Relaxed structures from a DFT study of Cr on W's site beside O on Se's site in free-standing monolayer 2H-WSe2

They can include metastable forms and reference structures, such as a clean host or a free molecule. Learned potentials proposed many of the starting structures, and made any amorphous part.

A slab (CrOSe71W35, charge +2, net moment 2 μB), relaxed in r2SCAN+rVV10:
108
Lattice="19.7951 0 0 -9.8975 17.143 0 0 0 19" pbc="T T F"
Se 0 1.88 7.697
Se 3.296 1.922 7.903
Se 16.508 1.916 7.9
Se -1.66 4.763 7.889
Se 1.664 4.754 7.895
Se 4.958 4.764 7.943
Se 14.834 4.762 7.943
Se -3.302 7.616 7.945
Se -0.001 7.626 7.921
Se 3.304 7.618 7.942
Se -1.651 10.479 7.949
Se -6.58 13.327 7.936
Se 6.581 13.323 7.935
Se -4.936 16.187 7.929
Se 4.93 16.184 7.928
Se 6.6 1.909 7.955
Se 9.896 1.91 7.967
Se 13.2 1.911 7.956
Se 8.251 4.766 7.966
Se 11.546 4.762 7.968
Se 6.604 7.617 7.963
Se 9.897 7.619 7.976
Se 13.193 7.62 7.96
Se -4.954 10.471 7.964
Se 1.652 10.475 7.951
Se 4.951 10.471 7.966
Se 8.251 10.479 7.966
Se 11.544 10.477 7.968
Se -3.293 13.332 7.957
Se -0.002 13.333 7.958
Se 3.293 13.333 7.956
Se 9.897 13.353 7.951
Se -8.275 16.204 7.964
Se -1.646 16.197 7.956
Se 1.646 16.194 7.956
Se 8.276 16.206 7.972
Cr 0.014 0.186 9.505
W -1.544 2.818 9.492
W 1.539 2.801 9.497
W 3.304 0.018 9.573
W 6.59 0 9.616
W 9.899 0.001 9.629
W 13.203 0.005 9.616
W 16.48 0.011 9.576
W 4.926 2.86 9.603
W 8.24 2.863 9.632
W 11.553 2.856 9.632
W 14.885 2.854 9.602
W 0.004 5.694 9.559
W 3.291 5.7 9.595
W 6.594 5.711 9.629
W 9.899 5.71 9.639
W 13.201 5.718 9.628
W 16.502 5.689 9.594
W -1.645 8.565 9.606
W 1.645 8.557 9.606
W 4.947 8.557 9.626
W 8.243 8.579 9.637
W 11.553 8.572 9.637
W 14.849 8.559 9.625
W -6.606 11.442 9.627
W -3.297 11.424 9.623
W 0.001 11.421 9.62
W 3.295 11.429 9.623
W 6.605 11.438 9.628
W 9.897 11.452 9.629
W -8.216 14.274 9.607
W -4.953 14.294 9.614
W -1.649 14.294 9.624
W 1.647 14.289 9.624
W 4.956 14.291 9.614
W 8.211 14.275 9.607
O -0.009 1.9 10.485
Se 3.193 1.918 11.227
Se 16.614 1.913 11.227
Se -1.604 4.683 11.217
Se 1.607 4.677 11.216
Se -8.323 16.279 11.164
Se 8.323 16.281 11.158
Se 6.568 1.906 11.283
Se 9.896 1.906 11.297
Se 13.231 1.909 11.281
Se 14.87 4.749 11.276
Se 4.923 4.751 11.279
Se 8.241 4.762 11.303
Se 11.558 4.759 11.301
Se -3.28 7.59 11.274
Se -0.002 7.579 11.258
Se 3.281 7.593 11.279
Se 6.592 7.614 11.3
Se 9.897 7.621 11.302
Se 13.206 7.616 11.303
Se -4.949 10.472 11.288
Se -1.647 10.463 11.285
Se 1.648 10.459 11.283
Se 4.945 10.471 11.288
Se 8.25 10.489 11.299
Se 11.546 10.487 11.297
Se -3.301 13.337 11.284
Se -0.002 13.329 11.288
Se 3.301 13.339 11.286
Se 6.589 13.346 11.298
Se -6.589 13.35 11.297
Se 9.897 13.38 11.277
Se -4.973 16.207 11.273
Se -1.657 16.197 11.292
Se 1.658 16.195 11.291
Se 4.966 16.204 11.275

A slab (CrOSe71W35, charge +2, net moment 4 μB), relaxed in r2SCAN+rVV10:
108
Lattice="19.7951 0 0 -9.8975 17.143 0 0 0 19" pbc="T T F"
Se 0.002 1.964 7.685
Se 3.279 1.915 7.905
Se 16.519 1.914 7.904
Se -1.669 4.802 7.884
Se 1.671 4.801 7.886
Se 4.955 4.765 7.946
Se 14.84 4.765 7.944
Se -3.305 7.633 7.946
Se 3.305 7.632 7.945
Se 0 7.651 7.922
Se -6.587 13.316 7.937
Se 6.587 13.316 7.935
Se -4.948 16.183 7.933
Se 4.947 16.182 7.929
Se 6.59 1.911 7.962
Se 9.897 1.908 7.967
Se 13.205 1.91 7.96
Se 8.248 4.759 7.974
Se 11.547 4.759 7.974
Se 6.601 7.615 7.97
Se 9.898 7.609 7.98
Se 13.194 7.615 7.97
Se -4.952 10.472 7.969
Se -1.654 10.49 7.955
Se 1.653 10.49 7.955
Se 4.952 10.472 7.968
Se 8.245 10.46 7.975
Se 11.551 10.46 7.976
Se -3.3 13.338 7.966
Se -0.001 13.341 7.959
Se 3.299 13.338 7.965
Se 9.899 13.301 7.961
Se -8.309 16.191 7.989
Se -1.652 16.198 7.963
Se 1.65 16.198 7.962
Se 8.312 16.192 7.991
Cr 0.004 0.29 9.496
W -1.535 2.866 9.488
W 1.538 2.863 9.49
W 3.302 0.011 9.579
W 6.577 0.003 9.621
W 9.897 0.006 9.632
W 13.219 0.002 9.618
W 16.49 0.008 9.578
W 4.904 2.855 9.605
W 8.243 2.854 9.636
W 11.553 2.853 9.635
W 14.892 2.855 9.603
W -3.297 5.713 9.597
W 0 5.719 9.557
W 3.298 5.714 9.598
W 6.588 5.709 9.634
W 9.897 5.705 9.645
W 13.208 5.709 9.633
W -4.945 8.563 9.632
W -1.645 8.575 9.611
W 1.646 8.574 9.611
W 4.944 8.563 9.632
W 8.246 8.561 9.645
W 11.55 8.561 9.645
W -6.598 11.433 9.637
W -3.301 11.431 9.63
W 0 11.434 9.625
W 3.302 11.43 9.629
W 6.597 11.434 9.636
W 9.898 11.411 9.64
W 8.227 14.223 9.615
W 11.568 14.224 9.617
W -4.968 14.291 9.621
W -1.647 14.294 9.629
W 1.646 14.294 9.628
W 4.968 14.292 9.618
O -0.002 2.001 10.498
Se -8.357 16.272 11.146
Se 8.355 16.273 11.144
Se 3.169 1.916 11.224
Se 16.627 1.914 11.22
Se -1.608 4.714 11.221
Se 1.608 4.714 11.221
Se 6.557 1.909 11.283
Se 9.898 1.904 11.304
Se 13.239 1.908 11.281
Se 4.918 4.75 11.281
Se 14.878 4.749 11.28
Se 8.236 4.754 11.306
Se 11.559 4.753 11.305
Se -3.28 7.603 11.283
Se 0 7.598 11.262
Se 3.28 7.604 11.284
Se 6.587 7.609 11.307
Se 9.898 7.609 11.314
Se 13.208 7.608 11.307
Se -4.944 10.471 11.3
Se -1.648 10.473 11.29
Se 1.648 10.473 11.289
Se 4.945 10.471 11.299
Se 8.24 10.469 11.308
Se 11.554 10.468 11.309
Se -6.591 13.339 11.315
Se -3.306 13.344 11.289
Se 0.001 13.337 11.297
Se 3.306 13.344 11.287
Se 6.591 13.341 11.314
Se 9.897 13.328 11.291
Se -4.985 16.205 11.28
Se -1.663 16.2 11.293
Se 1.663 16.2 11.292
Se 4.984 16.203 11.279

A slab (CrOSe71W35, charge +1, net moment 1 μB), relaxed in r2SCAN+rVV10:
108
Lattice="19.7951 0 0 -9.8975 17.143 0 0 0 19" pbc="T T F"
Se 0 1.88 7.701
Se 3.29 1.922 7.9
Se 6.597 1.91 7.949
Se 16.515 1.914 7.902
Se -1.659 4.765 7.885
Se 1.663 4.755 7.893
Se 4.955 4.764 7.94
Se 14.838 4.761 7.939
Se -3.301 7.617 7.944
Se -0.001 7.626 7.92
Se 3.303 7.619 7.94
Se -1.653 10.481 7.948
Se -6.597 13.336 7.939
Se 6.597 13.331 7.94
Se 9.897 13.329 7.94
Se -8.292 16.209 7.94
Se -4.948 16.187 7.923
Se 4.94 16.182 7.921
Se 9.896 1.909 7.962
Se 13.203 1.911 7.951
Se 8.25 4.765 7.964
Se 11.548 4.762 7.965
Se 6.603 7.619 7.963
Se 9.897 7.617 7.969
Se 13.193 7.621 7.96
Se -4.954 10.474 7.958
Se 1.653 10.477 7.95
Se 4.951 10.473 7.958
Se 8.247 10.476 7.962
Se 11.548 10.473 7.963
Se -3.298 13.333 7.952
Se -0.002 13.335 7.952
Se 3.297 13.334 7.952
Se -1.65 16.197 7.953
Se 1.651 16.195 7.955
Se 8.293 16.212 7.954
Cr 0.021 0.158 9.486
W -1.535 2.826 9.492
W 1.534 2.803 9.496
W 3.288 0.017 9.565
W 6.581 0.002 9.609
W 9.898 0.002 9.623
W 13.214 0.006 9.61
W 16.49 0.003 9.57
W 4.924 2.858 9.598
W 8.24 2.86 9.626
W 11.554 2.853 9.626
W 14.886 2.854 9.598
W 0.002 5.694 9.556
W 3.291 5.702 9.593
W 6.59 5.709 9.624
W 9.899 5.711 9.634
W 13.205 5.715 9.623
W 16.503 5.69 9.591
W -4.944 8.564 9.621
W -1.644 8.565 9.603
W 1.645 8.558 9.603
W 4.944 8.563 9.622
W 8.248 8.575 9.632
W 11.548 8.571 9.632
W -6.601 11.441 9.622
W -3.302 11.427 9.618
W 0 11.425 9.615
W 3.302 11.43 9.619
W 6.598 11.436 9.623
W 9.899 11.435 9.623
W -4.956 14.294 9.607
W -1.651 14.292 9.618
W 1.648 14.287 9.618
W 4.959 14.294 9.608
W 8.248 14.288 9.598
W 11.542 14.29 9.597
O -0.008 1.903 10.484
Se 3.191 1.914 11.219
Se 16.617 1.908 11.217
Se -1.604 4.686 11.219
Se 1.607 4.678 11.215
Se -8.344 16.294 11.168
Se 8.343 16.295 11.159
Se 6.565 1.905 11.276
Se 9.896 1.904 11.291
Se 13.234 1.908 11.275
Se 4.921 4.749 11.273
Se 14.872 4.747 11.273
Se 8.239 4.76 11.295
Se 11.558 4.757 11.293
Se -3.281 7.592 11.269
Se -0.001 7.58 11.254
Se 3.282 7.595 11.275
Se 6.591 7.615 11.292
Se 9.897 7.619 11.299
Se 13.205 7.617 11.294
Se -4.949 10.475 11.285
Se -1.649 10.467 11.278
Se 1.649 10.463 11.276
Se 4.946 10.474 11.286
Se 8.247 10.487 11.293
Se 11.549 10.485 11.292
Se -3.307 13.34 11.278
Se -0.002 13.332 11.283
Se 3.305 13.341 11.28
Se -6.608 13.362 11.28
Se 6.607 13.357 11.282
Se 9.898 13.361 11.274
Se -4.987 16.207 11.263
Se -1.663 16.198 11.281
Se 1.662 16.196 11.28
Se 4.977 16.202 11.271

A slab (CrOSe71W35, charge +1, net moment 3 μB), relaxed in r2SCAN+rVV10:
108
Lattice="19.7951 0 0 -9.8975 17.143 0 0 0 19" pbc="T T F"
Se -0.001 1.948 7.686
Se 3.277 1.916 7.905
Se 16.511 1.923 7.904
Se -1.669 4.785 7.893
Se 1.666 4.793 7.886
Se 4.956 4.762 7.947
Se 14.841 4.764 7.949
Se -3.304 7.628 7.948
Se 0 7.643 7.926
Se 3.302 7.627 7.949
Se -6.588 13.318 7.937
Se 6.588 13.321 7.937
Se -4.951 16.183 7.932
Se 4.958 16.187 7.935
Se 6.589 1.909 7.96
Se 9.899 1.906 7.971
Se 13.203 1.908 7.96
Se 8.247 4.758 7.973
Se 11.547 4.76 7.973
Se 6.6 7.616 7.968
Se 9.899 7.609 7.98
Se 13.194 7.614 7.972
Se -4.951 10.471 7.971
Se -1.654 10.486 7.958
Se 1.653 10.489 7.955
Se 4.953 10.472 7.969
Se 8.245 10.462 7.975
Se 11.551 10.463 7.975
Se -3.3 13.338 7.966
Se 0.002 13.339 7.961
Se 3.3 13.338 7.965
Se 9.898 13.306 7.962
Se -8.316 16.196 7.993
Se -1.653 16.197 7.963
Se 1.653 16.198 7.962
Se 8.316 16.193 7.985
Cr -0.015 0.308 9.496
W -1.541 2.841 9.497
W 1.544 2.859 9.492
W 3.297 0.009 9.578
W 6.577 0.003 9.619
W 9.897 0.001 9.632
W 13.218 0 9.619
W 16.512 0.022 9.574
W 4.904 2.854 9.604
W 8.24 2.851 9.634
W 11.556 2.856 9.635
W 14.88 2.857 9.606
W -3.293 5.713 9.601
W -0.001 5.712 9.56
W 3.294 5.704 9.598
W 6.589 5.711 9.631
W 9.896 5.704 9.643
W 13.205 5.707 9.633
W -4.944 8.561 9.632
W -1.646 8.569 9.612
W 1.646 8.575 9.611
W 4.944 8.561 9.631
W 8.245 8.561 9.643
W 11.55 8.564 9.643
W -6.597 11.433 9.636
W -3.301 11.432 9.63
W 0 11.43 9.625
W 3.302 11.43 9.628
W 6.599 11.436 9.635
W 9.897 11.414 9.639
W 8.228 14.226 9.617
W 11.57 14.227 9.618
W -4.968 14.292 9.62
W -1.647 14.292 9.628
W 1.65 14.296 9.628
W 4.966 14.292 9.619
O 0.008 1.984 10.512
Se -8.361 16.277 11.145
Se 8.364 16.274 11.148
Se 3.167 1.917 11.224
Se 16.619 1.921 11.227
Se -1.607 4.702 11.223
Se 1.607 4.708 11.225
Se 6.557 1.907 11.282
Se 9.899 1.902 11.299
Se 13.235 1.905 11.284
Se 4.92 4.747 11.279
Se 14.876 4.749 11.281
Se 8.235 4.753 11.302
Se 11.557 4.755 11.305
Se -3.28 7.602 11.285
Se 0.001 7.593 11.261
Se 3.28 7.599 11.28
Se 6.587 7.61 11.304
Se 9.898 7.609 11.309
Se 13.206 7.608 11.304
Se -4.944 10.47 11.297
Se -1.648 10.47 11.287
Se 1.649 10.472 11.288
Se 4.946 10.471 11.295
Se 8.241 10.469 11.305
Se 11.554 10.471 11.306
Se -6.591 13.34 11.314
Se -3.306 13.345 11.288
Se 0.002 13.336 11.293
Se 3.306 13.344 11.287
Se 6.591 13.343 11.312
Se 9.898 13.331 11.29
Se -4.987 16.206 11.279
Se -1.665 16.199 11.291
Se 1.665 16.2 11.292
Se 4.996 16.21 11.272

A slab (CrOSe71W35), relaxed in r2SCAN+rVV10:
108
Lattice="19.7951 0 0 -9.8975 17.143 0 0 0 19" pbc="T T F"
Se 0.001 1.872 7.702
Se 3.289 1.919 7.901
Se 13.202 1.909 7.95
Se 16.507 1.919 7.899
Se -1.658 4.753 7.893
Se 1.659 4.752 7.894
Se 4.956 4.764 7.941
Se 14.839 4.765 7.939
Se -3.302 7.615 7.945
Se 0 7.624 7.923
Se 3.302 7.614 7.945
Se -6.597 13.334 7.939
Se 6.597 13.334 7.938
Se 9.898 13.332 7.941
Se -8.297 16.213 7.948
Se -4.946 16.187 7.923
Se 4.946 16.187 7.921
Se 8.298 16.213 7.947
Se 6.593 1.909 7.951
Se 9.897 1.909 7.962
Se 8.249 4.762 7.966
Se 11.545 4.762 7.965
Se 6.601 7.619 7.964
Se 9.897 7.619 7.97
Se 13.194 7.619 7.963
Se -4.952 10.475 7.96
Se -1.652 10.477 7.951
Se 1.651 10.476 7.951
Se 4.953 10.474 7.96
Se 8.248 10.475 7.964
Se 11.547 10.475 7.964
Se -3.299 13.333 7.954
Se 0 13.335 7.954
Se 3.299 13.333 7.953
Se -1.65 16.195 7.955
Se 1.649 16.195 7.954
Cr 0 0.165 9.486
W -1.536 2.802 9.494
W 1.537 2.803 9.496
W 3.292 0.013 9.565
W 6.582 0.001 9.61
W 9.898 0.003 9.622
W 13.213 0.001 9.608
W 16.504 0.013 9.563
W 4.919 2.861 9.598
W 8.239 2.855 9.626
W 11.556 2.855 9.625
W 14.876 2.86 9.596
W 0 5.694 9.559
W 3.289 5.692 9.594
W 6.591 5.711 9.624
W 9.898 5.713 9.634
W 13.204 5.711 9.623
W 16.506 5.692 9.593
W -4.944 8.565 9.622
W -1.646 8.559 9.604
W 1.645 8.559 9.604
W 4.944 8.565 9.622
W 8.246 8.573 9.632
W 11.549 8.573 9.632
W -6.601 11.439 9.622
W -3.3 11.427 9.619
W 0 11.426 9.616
W 3.3 11.427 9.618
W 6.601 11.44 9.622
W 9.898 11.438 9.623
W -8.248 14.29 9.597
W -4.959 14.296 9.608
W -1.651 14.289 9.618
W 1.651 14.289 9.617
W 4.959 14.296 9.606
W 8.248 14.29 9.596
O 0 1.897 10.49
Se 3.189 1.911 11.218
Se 16.606 1.911 11.217
Se -1.604 4.675 11.215
Se 1.604 4.675 11.216
Se -8.348 16.298 11.161
Se 8.348 16.298 11.16
Se 6.562 1.905 11.274
Se 9.898 1.904 11.288
Se 13.233 1.905 11.273
Se 4.923 4.749 11.274
Se 14.872 4.749 11.272
Se 8.239 4.757 11.293
Se 11.556 4.757 11.292
Se -3.282 7.59 11.271
Se 0 7.579 11.254
Se 3.282 7.591 11.271
Se 6.589 7.615 11.292
Se 9.898 7.62 11.298
Se 13.206 7.615 11.291
Se -4.948 10.476 11.285
Se -1.648 10.464 11.276
Se 1.648 10.464 11.276
Se 4.948 10.477 11.284
Se 8.247 10.487 11.29
Se 11.548 10.487 11.291
Se -3.308 13.34 11.277
Se 0 13.333 11.281
Se 3.308 13.341 11.276
Se -6.607 13.361 11.281
Se 6.607 13.361 11.28
Se 9.897 13.365 11.271
Se -4.985 16.207 11.264
Se -1.661 16.196 11.279
Se 1.662 16.196 11.279
Se 4.986 16.207 11.262

A slab (CrOSe71W35, net moment 2 μB), relaxed in r2SCAN+rVV10:
108
Lattice="19.7951 0 0 -9.8975 17.143 0 0 0 19" pbc="T T F"
Se 0.002 1.942 7.687
Se 3.285 1.92 7.905
Se 16.511 1.921 7.902
Se -1.664 4.782 7.893
Se 1.665 4.782 7.894
Se 4.955 4.765 7.947
Se 14.84 4.766 7.946
Se -3.303 7.625 7.95
Se 0 7.642 7.926
Se 3.303 7.625 7.95
Se -6.586 13.32 7.936
Se 6.587 13.319 7.933
Se -4.954 16.187 7.935
Se 4.954 16.187 7.932
Se 6.589 1.908 7.962
Se 9.897 1.908 7.971
Se 13.206 1.908 7.959
Se 8.249 4.758 7.973
Se 11.546 4.758 7.973
Se 6.599 7.614 7.971
Se 9.898 7.612 7.98
Se 13.196 7.615 7.971
Se -4.952 10.473 7.971
Se -1.652 10.486 7.958
Se 1.651 10.486 7.957
Se 4.952 10.473 7.969
Se 8.246 10.463 7.975
Se 11.55 10.463 7.976
Se -3.301 13.338 7.967
Se -0.001 13.34 7.961
Se 3.301 13.337 7.965
Se 9.899 13.311 7.965
Se -8.317 16.196 7.989
Se -1.652 16.196 7.963
Se 1.65 16.197 7.961
Se 8.32 16.196 7.988
Cr 0.001 0.308 9.497
W -1.543 2.839 9.494
W 1.544 2.839 9.495
W 3.288 0.018 9.574
W 6.58 -0.001 9.619
W 9.897 0.003 9.63
W 16.507 0.019 9.571
W 4.912 2.862 9.605
W 8.238 2.853 9.634
W 11.557 2.853 9.633
W 14.884 2.862 9.602
W -3.292 5.705 9.599
W 0 5.713 9.561
W 3.292 5.705 9.6
W 6.591 5.707 9.632
W 9.898 5.706 9.642
W 13.204 5.707 9.631
W -4.943 8.564 9.631
W -1.647 8.57 9.611
W 1.647 8.57 9.611
W 4.944 8.564 9.63
W 8.243 8.563 9.642
W 11.552 8.563 9.642
W -6.599 11.435 9.635
W -3.3 11.43 9.629
W 0 11.432 9.624
W 3.3 11.429 9.627
W 6.599 11.436 9.633
W 9.898 11.416 9.638
W 8.22 14.229 9.615
W 11.575 14.229 9.617
W -4.968 14.294 9.62
W -1.65 14.293 9.627
W 1.65 14.294 9.626
W 4.969 14.294 9.616
W 3.317 17.141 9.616
O -0.001 1.98 10.516
Se -8.365 16.278 11.144
Se 8.364 16.279 11.141
Se 3.178 1.919 11.225
Se 16.617 1.918 11.222
Se -1.605 4.699 11.22
Se 1.605 4.699 11.222
Se 6.557 1.905 11.281
Se 9.898 1.904 11.296
Se 13.239 1.905 11.278
Se 14.875 4.75 11.279
Se 4.92 4.751 11.281
Se 8.238 4.753 11.302
Se 11.557 4.753 11.301
Se -3.281 7.598 11.28
Se 0 7.593 11.261
Se 3.281 7.599 11.28
Se 6.587 7.609 11.301
Se 9.898 7.611 11.307
Se 13.209 7.608 11.302
Se -4.945 10.472 11.295
Se -1.647 10.47 11.286
Se 1.647 10.47 11.285
Se 4.945 10.473 11.293
Se 8.241 10.471 11.303
Se 11.553 10.471 11.304
Se -6.59 13.342 11.313
Se -3.307 13.344 11.285
Se 0.001 13.337 11.291
Se 3.308 13.344 11.282
Se 6.59 13.343 11.311
Se 9.897 13.336 11.285
Se -4.993 16.211 11.273
Se -1.662 16.198 11.29
Se 1.663 16.199 11.288
Se 4.993 16.21 11.27

A slab (CrOSe71W35), relaxed in HSE06:
108
Lattice="19.7233 0 0 -9.8616 17.0809 0 0 0 19" pbc="T T F"
Se 0 1.893 7.705
Se 3.275 1.911 7.911
Se 16.449 1.911 7.911
Se -1.655 4.749 7.895
Se 1.655 4.749 7.895
Se 4.938 4.748 7.944
Se 14.785 4.748 7.944
Se -3.291 7.591 7.948
Se 0 7.604 7.926
Se 3.291 7.591 7.948
Se -6.565 13.278 7.941
Se 6.565 13.278 7.941
Se -4.921 16.125 7.928
Se 4.921 16.125 7.928
Se 6.569 1.902 7.957
Se 9.862 1.902 7.967
Se 13.154 1.902 7.956
Se 8.22 4.744 7.97
Se 11.504 4.744 7.97
Se 6.577 7.591 7.967
Se 9.862 7.59 7.974
Se 13.146 7.59 7.967
Se -4.933 10.435 7.964
Se -1.645 10.441 7.954
Se 1.645 10.441 7.954
Se 4.933 10.435 7.964
Se 8.217 10.435 7.968
Se 11.506 10.435 7.968
Se -3.285 13.284 7.959
Se 0 13.287 7.958
Se 3.285 13.284 7.959
Se 9.862 13.282 7.953
Se -8.253 16.141 7.955
Se -1.642 16.135 7.959
Se 1.642 16.135 7.959
Se 8.253 16.141 7.955
Cr 0 0.178 9.503
W -1.535 2.816 9.498
W 1.535 2.816 9.498
W 3.294 0.008 9.571
W 6.562 -0.001 9.612
W 9.862 0.003 9.624
W 13.161 -0.001 9.612
W 16.429 0.008 9.571
W 8.21 2.845 9.627
W 11.514 2.845 9.627
W 4.902 2.852 9.6
W 14.822 2.852 9.599
W -3.279 5.677 9.594
W 0 5.682 9.559
W 3.28 5.677 9.594
W 6.568 5.69 9.624
W 9.862 5.691 9.634
W 13.155 5.69 9.624
W -4.926 8.534 9.623
W -1.64 8.532 9.605
W 1.64 8.532 9.605
W 4.926 8.534 9.623
W 8.216 8.54 9.633
W 11.508 8.54 9.633
W -6.574 11.394 9.624
W -3.287 11.385 9.62
W 0 11.386 9.617
W 3.287 11.385 9.62
W 6.574 11.394 9.624
W 9.862 11.39 9.625
W -8.202 14.222 9.602
W -4.938 14.241 9.61
W -1.643 14.237 9.62
W 1.643 14.237 9.62
W 4.938 14.241 9.61
W 8.203 14.222 9.602
O 0 1.924 10.49
Se 3.179 1.906 11.214
Se 16.545 1.906 11.214
Se -1.6 4.674 11.217
Se 1.601 4.675 11.217
Se -8.298 16.219 11.171
Se 8.298 16.219 11.171
Se 6.539 1.899 11.272
Se 9.862 1.898 11.286
Se 13.184 1.899 11.272
Se 4.906 4.734 11.271
Se 8.21 4.74 11.29
Se 11.514 4.74 11.29
Se 14.817 4.734 11.271
Se -3.271 7.567 11.269
Se 0 7.559 11.252
Se 3.271 7.567 11.269
Se 6.566 7.586 11.289
Se 9.862 7.591 11.295
Se 13.158 7.586 11.289
Se -4.928 10.436 11.283
Se -1.641 10.427 11.275
Se 1.641 10.427 11.275
Se 4.928 10.436 11.283
Se 8.216 10.445 11.289
Se 11.507 10.445 11.289
Se -6.573 13.302 11.285
Se -3.293 13.29 11.275
Se 0 13.284 11.28
Se 3.293 13.29 11.275
Se 6.574 13.302 11.285
Se 9.862 13.31 11.267
Se -4.957 16.144 11.266
Se -1.653 16.137 11.279
Se 1.653 16.137 11.279
Se 4.958 16.144 11.266

A slab (CrOSe71W35, net moment 2 μB), relaxed in HSE06:
108
Lattice="19.7233 0 0 -9.8616 17.0809 0 0 0 19" pbc="T T F"
Se 0 1.959 7.691
Se 3.271 1.912 7.913
Se 16.453 1.913 7.912
Se -1.661 4.776 7.894
Se 1.661 4.775 7.894
Se 14.786 4.75 7.949
Se 0 7.62 7.929
Se -6.558 13.268 7.94
Se 6.559 13.268 7.94
Se -4.928 16.126 7.937
Se 4.929 16.126 7.937
Se 6.566 1.901 7.964
Se 9.862 1.902 7.974
Se 13.158 1.901 7.964
Se 4.938 4.749 7.95
Se 8.219 4.742 7.977
Se 11.504 4.742 7.977
Se -3.292 7.601 7.953
Se 3.293 7.6 7.953
Se 6.576 7.587 7.975
Se 9.862 7.585 7.984
Se 13.147 7.588 7.974
Se -4.932 10.435 7.973
Se -1.645 10.45 7.96
Se 1.646 10.45 7.96
Se 4.933 10.435 7.973
Se 8.215 10.425 7.979
Se 11.508 10.425 7.979
Se -3.287 13.289 7.969
Se 0 13.292 7.965
Se 3.287 13.288 7.969
Se 9.862 13.262 7.972
Se -8.276 16.132 7.991
Se -1.643 16.138 7.966
Se 1.644 16.138 7.966
Se 8.277 16.132 7.992
Cr 0.001 0.302 9.505
W -1.54 2.848 9.496
W 1.54 2.847 9.497
W 3.289 0.011 9.577
W 6.56 -0.002 9.619
W 9.862 0.004 9.631
W 13.164 -0.001 9.618
W 16.435 0.011 9.577
W 8.209 2.843 9.634
W 11.515 2.844 9.633
W 4.896 2.853 9.605
W 14.828 2.854 9.604
W -3.282 5.689 9.599
W 0 5.7 9.56
W 3.282 5.689 9.599
W 6.567 5.688 9.632
W 9.862 5.687 9.642
W 13.156 5.688 9.631
W -4.926 8.534 9.63
W -1.641 8.542 9.61
W 1.641 8.542 9.611
W 4.926 8.534 9.631
W 8.213 8.532 9.643
W 11.51 8.532 9.642
W -6.572 11.391 9.635
W -3.287 11.388 9.628
W 0 11.392 9.624
W 3.288 11.388 9.628
W 6.573 11.391 9.635
W 9.862 11.372 9.639
W -8.185 14.175 9.618
W -4.945 14.24 9.619
W -1.642 14.241 9.627
W 1.643 14.241 9.627
W 4.946 14.241 9.619
W 8.186 14.175 9.617
O -0.001 1.998 10.51
Se 3.168 1.912 11.217
Se 16.555 1.913 11.217
Se -1.602 4.695 11.22
Se 1.601 4.695 11.22
Se -8.317 16.207 11.151
Se 8.318 16.209 11.151
Se 6.535 1.899 11.277
Se 9.862 1.898 11.293
Se 13.189 1.9 11.276
Se 4.903 4.735 11.277
Se 8.208 4.737 11.298
Se 11.515 4.737 11.297
Se 14.82 4.735 11.276
Se -3.27 7.574 11.276
Se 0 7.57 11.257
Se 3.27 7.574 11.277
Se 6.563 7.581 11.298
Se 9.862 7.584 11.304
Se 13.16 7.581 11.298
Se -4.925 10.434 11.292
Se -1.641 10.434 11.283
Se 1.641 10.433 11.283
Se 4.925 10.434 11.292
Se 8.212 10.432 11.301
Se 11.512 10.432 11.301
Se -6.561 13.289 11.309
Se -3.293 13.294 11.282
Se 0 13.289 11.288
Se 3.293 13.295 11.282
Se 6.562 13.29 11.309
Se 9.862 13.286 11.28
Se -4.965 16.148 11.273
Se -1.654 16.14 11.287
Se 1.655 16.14 11.286
Se 4.965 16.149 11.272
